Relaxed structures from a DFT study of the reaction O-H* + ZnEt2 → O-ZnEt* + C2H6 (first ligand exchange) on hydroxylated monoclinic HfO2(001), with 7.6 bridging OH per nm²

They can include metastable forms and reference structures, such as a clean host or a free molecule. Learned potentials proposed many of the starting structures, and made any amorphous part.

A slab (C4H26Hf32O72Zn), relaxed in r2SCAN+rVV10 with the first 36 atoms held:
135
Lattice="10.179 0 0 0 10.3684 0 0 0 27.5" pbc="T T F"
H 3.292 1.962 6
H 8.381 1.962 6.001
H 3.289 7.146 6
H 8.379 7.145 6
O 3.831 1.323 6.473
O 8.92 1.323 6.473
O 3.829 6.508 6.472
O 8.919 6.507 6.472
H 0.565 0.193 6.641
H 5.654 0.192 6.641
H 0.564 5.377 6.64
H 5.653 5.374 6.643
O 4.339 3.886 6.775
O 9.429 3.885 6.775
O 4.34 9.069 6.774
O 9.429 9.069 6.774
O 1.188 0.791 7.1
O 6.277 0.791 7.099
O 1.187 5.975 7.099
O 6.276 5.973 7.1
Hf 2.993 4.966 7.691
Hf 8.083 4.966 7.691
Hf 2.994 10.15 7.691
Hf 8.083 10.15 7.691
Hf 5.069 2.405 7.925
Hf 10.159 2.406 7.924
Hf 5.069 7.59 7.924
Hf 10.158 7.59 7.924
O 1.733 3.438 8.218
O 6.823 3.437 8.218
O 1.733 8.621 8.218
O 6.823 8.621 8.218
O 3.591 1.225 9.029
O 8.681 1.225 9.029
O 3.591 6.409 9.028
O 8.681 6.409 9.028
O 4.034 3.887 9.311
O 9.123 3.887 9.311
O 4.035 9.071 9.312
O 9.122 9.071 9.316
O 0.813 1.644 9.836
O 5.905 1.642 9.833
O 0.816 6.827 9.831
O 5.904 6.828 9.833
Hf 2.463 2.771 10.201
Hf 7.553 2.771 10.202
Hf 2.463 7.956 10.202
Hf 7.55 7.957 10.206
Hf 4.705 0.216 10.656
Hf 9.789 0.217 10.658
Hf 4.697 5.401 10.653
Hf 9.789 5.402 10.653
O 1.294 4.255 10.946
O 6.385 4.257 10.945
O 1.3 9.445 10.944
O 6.392 9.445 10.952
O 3.133 1.326 11.597
O 8.219 1.327 11.6
O 3.13 6.513 11.596
O 8.218 6.512 11.598
O 3.618 3.84 11.873
O 8.709 3.839 11.873
O 3.628 9.024 11.878
O 8.712 9.025 11.892
O 0.363 0.903 12.534
O 5.458 0.904 12.533
O 0.362 6.089 12.526
O 5.453 6.091 12.527
Hf 2.054 4.948 12.817
Hf 7.144 4.952 12.815
Hf 2.055 10.128 12.822
Hf 7.152 10.136 12.834
Hf 4.275 2.391 13.267
Hf 9.374 2.399 13.271
Hf 4.296 7.587 13.271
Hf 9.38 7.58 13.277
O 0.849 3.518 13.627
O 5.936 3.515 13.624
O 0.872 8.675 13.611
O 5.974 8.679 13.622
O 2.697 1.28 14.167
O 7.803 1.283 14.184
O 2.726 6.462 14.166
O 7.801 6.467 14.174
O 3.166 3.946 14.436
O 8.251 3.951 14.43
O 3.181 9.132 14.442
O 8.284 9.139 14.484
O 4.978 1.759 15.243
O 10.07 1.771 15.263
O 5.013 6.931 15.264
O 10.106 6.913 15.253
Hf 1.671 2.766 15.547
Hf 6.74 2.771 15.518
Hf 1.694 7.923 15.527
Hf 6.764 7.947 15.551
Hf 3.721 0.224 15.805
Hf 8.853 0.23 15.828
Hf 3.754 5.389 15.79
Hf 8.837 5.394 15.788
O 5.583 4.404 16.341
O 0.477 9.534 16.278
O 5.542 9.559 16.3
O 0.472 4.391 16.358
O 7.364 1.246 16.69
O 2.352 1.293 16.704
O 2.41 6.466 16.715
O 7.514 6.491 16.727
H 6.142 10.2 16.731
H 1.097 4.993 16.811
H 6.2 4.999 16.811
H 1.062 10.086 16.833
O 2.932 3.838 16.987
O 8.014 3.809 16.978
O 2.893 9.032 16.997
O 7.977 9.064 17.067
H 8.602 3.211 17.448
H 3.43 3.205 17.512
H 3.415 8.412 17.512
H 8.526 8.396 17.489
H 10.149 1.249 17.764
H 4.978 1.532 17.819
C 9.675 1.016 18.735
Zn 7.728 0.649 18.758
C 4.934 1.456 18.917
H 0.267 9.35 19.007
H 3.891 1.259 19.185
H 5.57 9.771 19.173
H 9.775 1.981 19.254
H 5.184 2.46 19.276
C 5.916 0.407 19.447
H 1.422 0.228 19.455
C 0.358 10.342 19.459
H 5.911 0.433 20.541
H 0.045 10.241 20.501

A slab (C4H26Hf32O72Zn), relaxed in r2SCAN+rVV10 with the first 36 atoms held:
135
Lattice="10.179 0 0 0 10.3684 0 0 0 27.5" pbc="T T F"
H 3.292 1.962 6
H 8.381 1.962 6.001
H 3.289 7.146 6
H 8.379 7.145 6
O 3.831 1.323 6.473
O 8.92 1.323 6.473
O 3.829 6.508 6.472
O 8.919 6.507 6.472
H 0.565 0.193 6.641
H 5.654 0.192 6.641
H 0.564 5.377 6.64
H 5.653 5.374 6.643
O 4.339 3.886 6.775
O 9.429 3.885 6.775
O 4.34 9.069 6.774
O 9.429 9.069 6.774
O 1.188 0.791 7.1
O 6.277 0.791 7.099
O 1.187 5.975 7.099
O 6.276 5.973 7.1
Hf 2.993 4.966 7.691
Hf 8.083 4.966 7.691
Hf 2.994 10.15 7.691
Hf 8.083 10.15 7.691
Hf 5.069 2.405 7.925
Hf 10.159 2.406 7.924
Hf 5.069 7.59 7.924
Hf 10.158 7.59 7.924
O 1.733 3.438 8.218
O 6.823 3.437 8.218
O 1.733 8.621 8.218
O 6.823 8.621 8.218
O 3.591 1.225 9.029
O 8.681 1.225 9.029
O 3.591 6.409 9.028
O 8.681 6.409 9.028
O 4.034 3.887 9.311
O 9.123 3.887 9.311
O 4.034 9.071 9.314
O 9.122 9.071 9.314
O 0.815 1.643 9.833
O 5.905 1.642 9.835
O 0.816 6.827 9.832
O 5.905 6.827 9.833
Hf 2.463 2.771 10.201
Hf 7.552 2.772 10.203
Hf 2.462 7.956 10.202
Hf 7.55 7.957 10.204
Hf 4.703 0.216 10.658
Hf 9.79 0.218 10.655
Hf 4.699 5.402 10.653
Hf 9.787 5.403 10.654
O 1.295 4.256 10.946
O 6.386 4.258 10.945
O 1.301 9.446 10.944
O 6.389 9.443 10.953
O 3.131 1.327 11.6
O 8.22 1.327 11.6
O 3.13 6.512 11.595
O 8.218 6.514 11.598
O 3.619 3.84 11.874
O 8.71 3.84 11.876
O 3.624 9.024 11.882
O 8.714 9.026 11.885
O 0.367 0.907 12.528
O 5.454 0.904 12.535
O 0.362 6.092 12.525
O 5.455 6.092 12.527
Hf 7.145 4.948 12.819
Hf 2.054 4.952 12.812
Hf 2.054 10.13 12.821
Hf 7.152 10.135 12.832
Hf 4.282 2.395 13.268
Hf 9.372 2.393 13.272
Hf 4.297 7.584 13.272
Hf 9.376 7.583 13.274
O 0.852 3.519 13.629
O 5.937 3.515 13.621
O 0.874 8.675 13.61
O 5.96 8.691 13.628
O 2.699 1.278 14.181
O 7.799 1.286 14.179
O 2.72 6.463 14.166
O 7.801 6.466 14.173
O 3.165 3.946 14.436
O 8.253 3.948 14.435
O 3.182 9.128 14.451
O 8.274 9.142 14.465
O 4.98 1.758 15.249
O 10.089 1.754 15.244
O 5.009 6.936 15.267
O 10.104 6.913 15.252
Hf 1.668 2.774 15.526
Hf 6.752 2.76 15.538
Hf 1.68 7.929 15.528
Hf 6.777 7.945 15.547
Hf 3.752 0.209 15.792
Hf 8.819 0.239 15.842
Hf 3.749 5.401 15.786
Hf 8.838 5.389 15.79
O 0.489 4.394 16.349
O 5.558 4.394 16.347
O 0.459 9.525 16.278
O 5.554 9.571 16.326
O 2.386 1.295 16.73
O 7.395 1.277 16.706
O 2.409 6.48 16.72
O 7.505 6.479 16.72
H 1.108 5.001 16.803
H 6.185 4.985 16.811
H 1.036 10.084 16.825
H 6.166 10.19 16.781
O 2.924 3.837 16.994
O 8.009 3.83 16.973
O 7.98 9.035 17.019
O 2.878 9.058 17.022
H 3.537 3.22 17.406
H 3.404 8.418 17.509
H 8.511 8.385 17.486
H 9.973 1.553 17.611
H 8.453 3.24 17.588
H 4.815 1.473 17.904
H 9.691 0.138 18.645
C 10.115 1.15 18.629
Zn 1.891 1.071 18.868
C 4.792 1.646 18.991
H 4.716 2.732 19.12
H 5.785 1.354 19.344
H 8.264 2.053 19.396
C 9.339 2.038 19.607
H 9.701 3.071 19.585
C 3.652 0.906 19.689
H 3.875 10.2 19.704
H 9.456 1.689 20.634
H 3.618 1.208 20.74

A slab (C4H26Hf32O72Zn), relaxed in r2SCAN+rVV10 with the first 36 atoms held:
135
Lattice="10.179 0 0 0 10.3684 0 0 0 27.5" pbc="T T F"
H 3.292 1.962 6
H 8.381 1.962 6.001
H 3.289 7.146 6
H 8.379 7.145 6
O 3.831 1.323 6.473
O 8.92 1.323 6.473
O 3.829 6.508 6.472
O 8.919 6.507 6.472
H 0.565 0.193 6.641
H 5.654 0.192 6.641
H 0.564 5.377 6.64
H 5.653 5.374 6.643
O 4.339 3.886 6.775
O 9.429 3.885 6.775
O 4.34 9.069 6.774
O 9.429 9.069 6.774
O 1.188 0.791 7.1
O 6.277 0.791 7.099
O 1.187 5.975 7.099
O 6.276 5.973 7.1
Hf 2.993 4.966 7.691
Hf 8.083 4.966 7.691
Hf 2.994 10.15 7.691
Hf 8.083 10.15 7.691
Hf 5.069 2.405 7.925
Hf 10.159 2.406 7.924
Hf 5.069 7.59 7.924
Hf 10.158 7.59 7.924
O 1.733 3.438 8.218
O 6.823 3.437 8.218
O 1.733 8.621 8.218
O 6.823 8.621 8.218
O 3.591 1.225 9.029
O 8.681 1.225 9.029
O 3.591 6.409 9.028
O 8.681 6.409 9.028
O 4.034 3.887 9.314
O 9.123 3.887 9.314
O 4.033 9.071 9.312
O 9.124 9.071 9.311
O 0.816 1.642 9.833
O 5.904 1.644 9.835
O 0.816 6.825 9.834
O 5.904 6.828 9.835
Hf 2.463 2.772 10.204
Hf 7.551 2.772 10.203
Hf 2.462 7.956 10.202
Hf 7.552 7.956 10.201
Hf 4.697 0.218 10.655
Hf 9.79 0.217 10.653
Hf 4.701 5.402 10.656
Hf 9.79 5.402 10.656
O 6.39 4.261 10.947
O 1.295 9.44 10.949
O 6.386 9.444 10.944
O 1.298 4.257 10.95
O 3.129 1.329 11.598
O 8.219 1.327 11.597
O 3.13 6.512 11.599
O 8.22 6.511 11.595
O 3.625 3.84 11.882
O 8.712 3.839 11.883
O 3.619 9.024 11.876
O 8.711 9.023 11.873
O 0.364 0.907 12.529
O 5.451 0.905 12.531
O 0.363 6.089 12.534
O 5.452 6.087 12.534
Hf 2.056 4.946 12.826
Hf 7.147 4.951 12.823
Hf 2.055 10.133 12.822
Hf 7.146 10.138 12.813
Hf 4.292 2.402 13.276
Hf 9.382 2.398 13.274
Hf 4.275 7.578 13.27
Hf 9.377 7.585 13.27
O 0.865 3.504 13.626
O 5.966 3.499 13.623
O 0.852 8.701 13.633
O 5.942 8.693 13.617
O 2.718 1.28 14.172
O 7.803 1.285 14.171
O 2.7 6.465 14.175
O 7.805 6.467 14.168
O 3.178 3.951 14.449
O 3.168 9.131 14.439
O 8.255 9.138 14.429
O 8.275 3.951 14.456
O 10.099 1.744 15.264
O 5.007 1.752 15.268
O 4.983 6.948 15.255
O 10.074 6.947 15.271
Hf 1.69 2.75 15.544
Hf 6.766 2.759 15.547
Hf 6.744 7.958 15.512
Hf 1.674 7.944 15.553
Hf 3.752 0.208 15.794
Hf 8.836 0.214 15.786
Hf 3.733 5.409 15.813
Hf 8.85 5.392 15.799
O 0.479 4.374 16.321
O 5.554 4.379 16.309
O 5.593 9.598 16.326
O 0.47 9.573 16.357
O 2.408 1.288 16.72
O 7.494 1.288 16.722
H 6.168 5.013 16.735
O 7.398 6.431 16.668
O 2.362 6.474 16.719
H 1.077 4.96 16.827
H 1.092 10.166 16.825
H 6.21 10.213 16.777
O 2.907 3.848 17.003
O 7.993 3.867 17.025
O 2.931 9.023 16.988
O 8.026 8.987 16.982
H 8.682 8.398 17.37
H 3.429 3.219 17.506
H 8.526 3.226 17.503
H 3.412 8.396 17.537
H 9.875 6.435 18.016
H 5.242 7.603 18.306
H 5.048 5.876 18.584
Zn 7.44 6.618 18.829
C 9.4 6.546 19.012
C 5.496 6.79 19.006
H 9.878 8.683 19.208
H 9.669 5.62 19.534
H 0.994 7.62 19.739
C 10.085 7.731 19.706
H 3.788 7.185 20.334
C 4.876 7.071 20.376
H 9.732 7.836 20.734
H 5.283 7.986 20.813
H 5.087 6.262 21.078

A slab (C4H26Hf32O72Zn), relaxed in r2SCAN+rVV10 with the first 36 atoms held:
135
Lattice="10.179 0 0 0 10.3684 0 0 0 27.5" pbc="T T F"
H 3.292 1.962 6
H 8.381 1.962 6.001
H 3.289 7.146 6
H 8.379 7.145 6
O 3.831 1.323 6.473
O 8.92 1.324 6.473
O 3.829 6.508 6.472
O 8.919 6.507 6.472
H 0.565 0.193 6.641
H 5.654 0.192 6.641
H 0.564 5.377 6.64
H 5.653 5.374 6.643
O 4.339 3.886 6.775
O 9.429 3.885 6.775
O 4.34 9.07 6.774
O 9.429 9.07 6.774
O 1.188 0.791 7.1
O 6.277 0.791 7.099
O 1.187 5.975 7.099
O 6.276 5.973 7.1
Hf 2.993 4.966 7.691
Hf 8.083 4.966 7.691
Hf 2.994 10.15 7.691
Hf 8.083 10.15 7.691
Hf 5.069 2.406 7.925
Hf 10.158 2.406 7.924
Hf 5.069 7.59 7.924
Hf 10.158 7.59 7.924
O 1.733 3.438 8.218
O 6.823 3.437 8.218
O 1.733 8.621 8.218
O 6.823 8.621 8.218
O 3.591 1.225 9.029
O 8.681 1.225 9.029
O 3.592 6.409 9.028
O 8.681 6.409 9.028
O 4.032 3.887 9.317
O 9.125 3.887 9.313
O 4.034 9.071 9.31
O 9.123 9.071 9.311
O 0.815 1.644 9.834
O 5.906 1.643 9.832
O 0.816 6.827 9.833
O 5.904 6.827 9.835
Hf 2.46 2.773 10.206
Hf 7.553 2.772 10.202
Hf 2.463 7.956 10.202
Hf 7.552 7.954 10.201
Hf 4.7 0.218 10.653
Hf 9.787 0.218 10.653
Hf 4.7 5.402 10.657
Hf 9.794 5.401 10.656
O 6.389 4.26 10.945
O 1.295 9.441 10.946
O 6.385 9.44 10.945
O 1.303 4.261 10.952
O 3.129 1.328 11.598
O 8.22 1.329 11.596
O 3.129 6.513 11.601
O 8.223 6.51 11.597
O 3.623 3.842 11.893
O 8.717 3.84 11.878
O 3.62 9.025 11.873
O 8.708 9.024 11.874
O 0.363 0.905 12.528
O 5.453 0.907 12.525
O 0.368 6.087 12.534
O 5.452 6.088 12.534
Hf 7.144 4.943 12.821
Hf 2.062 4.952 12.834
Hf 2.055 10.137 12.815
Hf 7.143 10.131 12.817
Hf 4.29 2.394 13.276
Hf 9.386 2.402 13.27
Hf 4.285 7.584 13.27
Hf 9.365 7.575 13.267
O 0.885 3.494 13.621
O 5.96 3.493 13.612
O 0.847 8.7 13.624
O 5.938 8.704 13.629
O 2.71 1.284 14.174
O 7.816 1.276 14.165
O 2.714 6.468 14.184
O 7.786 6.463 14.167
O 8.27 3.946 14.442
O 3.161 9.136 14.43
O 8.255 9.128 14.438
O 3.194 3.955 14.486
O 5.018 1.725 15.25
O 10.068 6.944 15.245
O 10.103 1.748 15.265
O 4.982 6.953 15.263
Hf 6.784 2.737 15.526
Hf 1.651 7.954 15.516
Hf 6.762 7.95 15.549
Hf 1.675 2.763 15.55
Hf 3.749 0.209 15.787
Hf 8.845 0.205 15.789
Hf 3.765 5.414 15.83
Hf 8.81 5.409 15.804
O 5.563 4.342 16.283
O 0.451 4.376 16.298
O 0.495 9.587 16.34
O 5.562 9.575 16.362
O 2.427 1.306 16.727
O 7.501 1.283 16.715
H 1.053 5.021 16.723
O 2.273 6.428 16.69
O 7.448 6.482 16.707
H 1.113 10.183 16.809
H 6.188 10.177 16.813
H 6.145 4.878 16.853
O 7.979 3.85 16.999
O 2.925 8.991 16.977
O 8.022 9.026 16.991
O 2.886 3.88 17.07
H 3.514 8.394 17.449
H 3.434 3.208 17.487
H 8.5 3.229 17.513
H 8.524 8.39 17.508
H 5.057 6.433 17.748
H 10.066 6.718 17.83
Zn 2.642 5.829 18.749
C 4.588 6.201 18.721
C 10.028 6.633 18.928
H 5.34 4.161 19.013
H 0.489 4.578 19.164
H 8.986 6.431 19.197
H 4.69 7.167 19.239
H 0.098 7.633 19.296
C 5.454 5.16 19.443
H 6.521 5.4 19.405
C 0.833 5.58 19.447
H 5.168 5.084 20.494
H 0.831 5.596 20.541

A slab (C2H20Hf32O72Zn), relaxed in r2SCAN+rVV10 with the first 36 atoms held:
127
Lattice="10.179 0 0 0 10.3684 0 0 0 27.5" pbc="T T F"
H 3.292 1.962 6
H 8.381 1.962 6.001
H 3.289 7.146 6
H 8.379 7.145 6
O 3.831 1.323 6.473
O 8.92 1.323 6.473
O 3.829 6.508 6.472
O 8.919 6.507 6.472
H 0.565 0.193 6.641
H 5.654 0.192 6.641
H 0.564 5.377 6.64
H 5.653 5.374 6.643
O 4.339 3.886 6.775
O 9.429 3.885 6.775
O 4.34 9.069 6.774
O 9.429 9.069 6.774
O 1.188 0.791 7.1
O 6.277 0.791 7.099
O 1.187 5.975 7.099
O 6.276 5.973 7.1
Hf 2.993 4.966 7.691
Hf 8.083 4.966 7.691
Hf 2.994 10.15 7.691
Hf 8.083 10.15 7.691
Hf 5.069 2.405 7.925
Hf 10.159 2.406 7.924
Hf 5.069 7.59 7.924
Hf 10.158 7.59 7.924
O 1.733 3.438 8.218
O 6.823 3.437 8.218
O 1.733 8.621 8.218
O 6.823 8.621 8.218
O 3.591 1.225 9.029
O 8.681 1.225 9.029
O 3.591 6.409 9.028
O 8.681 6.409 9.028
O 4.034 3.885 9.311
O 9.123 3.888 9.313
O 4.034 9.072 9.313
O 9.122 9.071 9.319
O 0.815 1.642 9.836
O 5.906 1.641 9.831
O 0.816 6.828 9.831
O 5.906 6.826 9.829
Hf 2.463 2.771 10.203
Hf 7.551 2.771 10.202
Hf 2.461 7.958 10.203
Hf 7.549 7.957 10.205
Hf 4.7 0.218 10.655
Hf 9.79 0.219 10.661
Hf 4.702 5.4 10.652
Hf 9.789 5.406 10.653
O 1.297 4.259 10.944
O 6.386 4.252 10.948
O 6.39 9.446 10.95
O 1.295 9.441 10.952
O 3.133 1.327 11.595
O 8.219 1.331 11.602
O 3.131 6.512 11.596
O 8.22 6.515 11.593
O 3.623 3.839 11.878
O 8.713 3.845 11.879
O 3.621 9.026 11.878
O 8.709 9.029 11.899
O 0.364 0.908 12.535
O 5.461 0.913 12.529
O 0.363 6.095 12.53
O 5.459 6.092 12.515
Hf 2.05 4.942 12.82
Hf 7.15 4.954 12.822
Hf 2.058 10.134 12.828
Hf 7.143 10.136 12.826
Hf 4.289 2.397 13.275
Hf 9.379 2.409 13.27
Hf 4.279 7.568 13.261
Hf 9.376 7.579 13.284
O 0.865 3.501 13.619
O 5.947 3.524 13.644
O 0.851 8.707 13.638
O 5.945 8.692 13.611
O 2.734 1.274 14.165
O 7.804 1.282 14.184
O 2.699 6.459 14.167
O 7.81 6.452 14.163
O 3.173 3.939 14.44
O 3.177 9.116 14.445
O 8.264 3.946 14.452
O 8.253 9.122 14.491
O 5.007 6.892 15.218
O 10.099 1.75 15.258
O 5.023 1.757 15.272
O 10.1 6.942 15.271
Hf 1.701 2.739 15.548
Hf 6.762 2.791 15.536
Hf 1.685 7.947 15.547
Hf 6.68 8.013 15.555
Hf 3.8 0.172 15.806
Hf 8.87 0.228 15.77
Hf 3.736 5.391 15.788
Hf 8.813 5.444 15.797
O 0.458 4.379 16.322
O 5.563 4.4 16.35
O 5.531 9.517 16.321
O 0.468 9.581 16.337
O 2.399 1.263 16.699
O 2.414 6.485 16.72
O 7.512 6.585 16.727
O 7.537 1.33 16.753
H 1.071 4.959 16.812
H 1.103 10.187 16.779
H 6.167 4.972 16.859
O 2.912 3.839 16.995
O 7.972 3.899 17.011
O 2.884 9.035 17.021
O 7.979 9.155 17.136
H 3.437 3.224 17.517
H 8.531 3.273 17.478
H 3.416 8.383 17.483
H 8.463 8.454 17.584
Zn 6.455 10.359 17.897
H 3.931 1.625 18.756
H 5.368 2.665 18.817
C 4.822 1.873 19.344
C 5.698 0.631 19.568
H 5.112 10.219 20.06
H 6.516 0.874 20.253
H 4.465 2.307 20.284

A slab (C2H20Hf32O72Zn), relaxed in r2SCAN+rVV10 with the first 36 atoms held:
127
Lattice="10.179 0 0 0 10.3684 0 0 0 27.5" pbc="T T F"
H 3.292 1.962 6
H 8.381 1.962 6.001
H 3.289 7.146 6
H 8.379 7.145 6
O 3.831 1.323 6.473
O 8.92 1.323 6.473
O 3.829 6.508 6.472
O 8.919 6.507 6.472
H 0.565 0.193 6.641
H 5.654 0.192 6.641
H 0.564 5.377 6.64
H 5.653 5.374 6.643
O 4.339 3.886 6.775
O 9.429 3.885 6.775
O 4.34 9.069 6.774
O 9.429 9.069 6.774
O 1.188 0.791 7.1
O 6.277 0.791 7.099
O 1.187 5.975 7.099
O 6.276 5.973 7.1
Hf 2.993 4.966 7.691
Hf 8.083 4.966 7.691
Hf 2.994 10.15 7.691
Hf 8.083 10.15 7.691
Hf 5.069 2.405 7.925
Hf 10.159 2.406 7.924
Hf 5.069 7.59 7.924
Hf 10.158 7.59 7.924
O 1.733 3.438 8.218
O 6.823 3.437 8.218
O 1.733 8.621 8.218
O 6.823 8.621 8.218
O 3.591 1.225 9.029
O 8.681 1.225 9.029
O 3.591 6.409 9.028
O 8.681 6.409 9.028
O 4.034 3.885 9.311
O 9.123 3.888 9.313
O 4.034 9.071 9.313
O 9.121 9.071 9.319
O 0.815 1.642 9.836
O 5.906 1.64 9.831
O 0.817 6.827 9.831
O 5.906 6.825 9.829
Hf 2.463 2.771 10.203
Hf 7.552 2.771 10.201
Hf 2.461 7.958 10.203
Hf 7.549 7.956 10.205
Hf 4.7 0.218 10.655
Hf 9.79 0.219 10.661
Hf 4.702 5.399 10.652
Hf 9.789 5.406 10.653
O 1.297 4.26 10.944
O 6.386 4.252 10.948
O 1.295 9.441 10.952
O 6.39 9.445 10.951
O 3.134 1.327 11.595
O 8.219 1.331 11.602
O 3.131 6.511 11.596
O 8.22 6.515 11.594
O 3.623 3.838 11.878
O 8.714 3.845 11.879
O 3.621 9.025 11.878
O 8.709 9.029 11.9
O 0.364 0.908 12.535
O 5.462 0.913 12.529
O 0.363 6.094 12.53
O 5.459 6.092 12.516
Hf 2.05 4.942 12.819
Hf 7.15 4.954 12.822
Hf 2.058 10.134 12.828
Hf 7.143 10.135 12.827
Hf 4.288 2.397 13.274
Hf 9.379 2.41 13.27
Hf 4.279 7.568 13.261
Hf 9.375 7.579 13.284
O 0.866 3.5 13.619
O 5.947 3.524 13.643
O 0.852 8.706 13.638
O 5.944 8.693 13.613
O 2.734 1.274 14.165
O 7.805 1.281 14.183
O 2.699 6.459 14.167
O 7.809 6.451 14.163
O 3.173 3.939 14.439
O 3.177 9.116 14.445
O 8.265 3.945 14.451
O 8.252 9.122 14.492
O 5.007 6.892 15.219
O 5.024 1.756 15.272
O 10.099 1.75 15.257
O 10.1 6.942 15.271
Hf 1.701 2.738 15.547
Hf 6.762 2.79 15.535
Hf 1.685 7.946 15.548
Hf 6.68 8.012 15.556
Hf 3.801 0.171 15.807
Hf 8.87 0.228 15.77
Hf 3.736 5.39 15.788
Hf 8.813 5.444 15.796
O 0.46 4.38 16.32
O 5.564 4.4 16.348
O 5.53 9.516 16.326
O 0.469 9.582 16.337
O 2.398 1.261 16.698
O 2.412 6.483 16.719
O 7.512 6.584 16.727
O 7.538 1.329 16.751
H 1.074 4.963 16.807
H 1.104 10.19 16.775
H 6.168 4.972 16.857
O 2.913 3.836 16.994
O 7.972 3.898 17.01
O 2.885 9.033 17.021
O 7.98 9.155 17.138
H 3.44 3.221 17.514
H 8.53 3.271 17.477
H 3.418 8.38 17.48
H 8.466 8.454 17.584
Zn 6.457 10.355 17.899
H 5.368 2.667 18.726
H 3.931 1.626 18.769
C 4.843 1.903 19.311
C 5.728 0.674 19.565
H 5.158 10.279 20.101
H 6.562 0.947 20.218
H 4.52 2.385 20.24

A slab (C2H20Hf32O72Zn), relaxed in r2SCAN+rVV10 with the first 36 atoms held:
127
Lattice="10.179 0 0 0 10.3684 0 0 0 27.5" pbc="T T F"
H 3.292 1.962 6
H 8.381 1.962 6.001
H 3.289 7.146 6
H 8.379 7.145 6
O 3.831 1.323 6.473
O 8.92 1.324 6.473
O 3.829 6.508 6.472
O 8.919 6.507 6.472
H 0.565 0.193 6.641
H 5.654 0.192 6.641
H 0.564 5.377 6.64
H 5.653 5.374 6.643
O 4.339 3.886 6.775
O 9.429 3.885 6.775
O 4.34 9.07 6.774
O 9.429 9.07 6.774
O 1.188 0.791 7.1
O 6.277 0.791 7.099
O 1.187 5.975 7.099
O 6.276 5.973 7.1
Hf 2.993 4.966 7.691
Hf 8.083 4.966 7.691
Hf 2.994 10.15 7.691
Hf 8.083 10.15 7.691
Hf 5.069 2.406 7.925
Hf 10.158 2.406 7.924
Hf 5.069 7.59 7.924
Hf 10.158 7.59 7.924
O 1.733 3.438 8.218
O 6.823 3.437 8.218
O 1.733 8.621 8.218
O 6.823 8.621 8.218
O 3.591 1.225 9.029
O 8.681 1.225 9.029
O 3.592 6.409 9.028
O 8.681 6.409 9.028
O 4.032 3.887 9.319
O 9.124 3.887 9.313
O 4.034 9.072 9.312
O 9.123 9.069 9.311
O 0.817 1.642 9.83
O 5.906 1.644 9.832
O 0.817 6.824 9.831
O 5.904 6.826 9.836
Hf 2.46 2.772 10.205
Hf 7.552 2.773 10.203
Hf 2.462 7.955 10.201
Hf 7.553 7.955 10.203
Hf 4.7 0.221 10.653
Hf 9.791 0.215 10.652
Hf 4.701 5.403 10.661
Hf 9.789 5.402 10.654
O 1.297 9.436 10.948
O 6.387 9.444 10.944
O 1.301 4.261 10.951
O 6.384 4.256 10.952
O 3.132 1.331 11.594
O 8.221 1.327 11.596
O 3.13 6.515 11.602
O 8.224 6.511 11.594
O 3.62 3.844 11.9
O 8.71 3.841 11.878
O 3.624 9.029 11.879
O 8.713 9.023 11.878
O 0.37 0.907 12.516
O 5.453 0.909 12.531
O 0.372 6.097 12.529
O 5.453 6.091 12.535
Hf 7.147 4.949 12.827
Hf 2.054 4.95 12.827
Hf 2.06 10.138 12.822
Hf 7.14 10.125 12.82
Hf 4.286 2.394 13.283
Hf 9.368 2.383 13.261
Hf 4.289 7.593 13.27
Hf 9.379 7.581 13.274
O 0.856 3.508 13.611
O 5.941 3.522 13.638
O 0.858 8.707 13.643
O 5.955 8.684 13.619
O 2.72 1.267 14.163
O 7.789 1.274 14.167
O 2.716 6.465 14.184
O 7.825 6.457 14.165
O 8.267 3.931 14.444
O 8.263 9.122 14.44
O 3.163 3.937 14.491
O 3.175 9.129 14.451
O 10.097 1.708 15.219
O 5.01 1.759 15.272
O 5.01 6.934 15.258
O 10.113 6.941 15.274
Hf 6.775 2.762 15.547
Hf 6.79 7.923 15.547
Hf 1.673 7.975 15.536
Hf 1.59 2.828 15.555
Hf 8.826 0.205 15.788
Hf 3.724 0.259 15.796
Hf 3.781 5.411 15.77
Hf 8.89 5.355 15.805
O 0.441 4.332 16.322
O 5.56 4.398 16.337
O 0.476 9.586 16.349
O 5.55 9.565 16.32
O 7.503 1.299 16.719
O 2.421 1.399 16.727
O 7.487 6.445 16.698
H 6.195 5.008 16.772
O 2.449 6.513 16.752
H 6.165 10.15 16.804
H 1.082 10.164 16.849
O 7.975 3.849 17.021
O 8.004 9.02 16.995
O 2.885 9.082 17.01
O 2.89 3.97 17.136
H 8.512 3.198 17.479
H 8.53 8.407 17.517
H 3.445 8.457 17.477
H 3.374 3.268 17.584
Zn 1.367 5.174 17.897
H 9.013 6.805 18.761
H 0.269 7.849 18.77
C 9.914 7.069 19.326
C 0.618 5.835 19.565
H 0.041 5.06 20.076
H 1.442 6.095 20.236
H 9.573 7.526 20.261
